Relaxed crystal structures

YCd2 (I4/mmm), relaxed in r2SCAN:
{"group": "I4/mmm", "cell": {"a": 3.45, "c": 12.122}, "sites": [["Y", "2a", 0, 0, 0], ["Cd", "4e", 0, 0, 0.3232]]}

YHg2 (I4/mmm), relaxed in r2SCAN:
{"group": "I4/mmm", "cell": {"a": 3.597, "c": 11.193}, "sites": [["Y", "2a", 0, 0, 0], ["Hg", "4e", 0, 0, 0.3299]]}

YCd2 (P-3m1), relaxed in r2SCAN:
{"group": "P-3m1", "cell": {"a": 5.113, "c": 6.359}, "sites": [["Y", "2d", "1/3", "2/3", 0.6972], ["Cd", "2d", "1/3", "2/3", 0.1892], ["Cd", "1a", 0, 0, 0], ["Cd", "1b", 0, 0, 0.5]]}

YCd2 (P4/nmm), relaxed in r2SCAN:
{"group": "P4/nmm", "origin": 2, "cell": {"a": 5.126, "c": 10.853}, "sites": [["Y", "2c", 0.25, 0.25, 0.9814], ["Y", "2c", 0.25, 0.25, 0.337], ["Cd", "2c", 0.25, 0.25, 0.6571], ["Cd", "4f", 0.75, 0.25, 0.1767], ["Cd", "2b", 0.75, 0.25, 0.5]]}

YCd2 (Cmmm), relaxed in r2SCAN:
{"group": "Cmmm", "cell": {"a": 14.784, "b": 4.922, "c": 4.028}, "sites": [["Y", "4g", 0.3352, 0, 0], ["Cd", "4h", 0.1553, 0, 0.5], ["Cd", "2c", 0.5, 0, 0.5], ["Cd", "2a", 0, 0, 0]]}

YCd2 (P4/mmm), relaxed in r2SCAN:
{"group": "P4/mmm", "cell": {"a": 5.01, "c": 11.654}, "sites": [["Y", "1a", 0, 0, 0], ["Y", "1c", 0.5, 0.5, 0], ["Y", "2g", 0, 0, 0.3329], ["Cd", "2h", 0.5, 0.5, 0.3311], ["Cd", "4i", 0, 0.5, 0.1726], ["Cd", "2e", 0, 0.5, 0.5]]}

YCd2 (I4/mmm), relaxed in r2SCAN:
{"group": "I4/mmm", "cell": {"a": 5.13, "c": 21.833}, "sites": [["Y", "2a", 0, 0, 0], ["Y", "2b", 0, 0, 0.5], ["Y", "4e", 0, 0, 0.1714], ["Cd", "4e", 0, 0, 0.329], ["Cd", "8g", 0, 0.5, 0.0882], ["Cd", "4d", 0, 0.5, 0.25]]}

YCd2 (I4/mmm), relaxed in r2SCAN:
{"group": "I4/mmm", "cell": {"a": 5.141, "c": 21.947}, "sites": [["Y", "4e", 0, 0, 0.086], ["Y", "4e", 0, 0, 0.2599], ["Cd", "4e", 0, 0, 0.4176], ["Cd", "8g", 0, 0.5, 0.1626], ["Cd", "4c", 0, 0.5, 0]]}
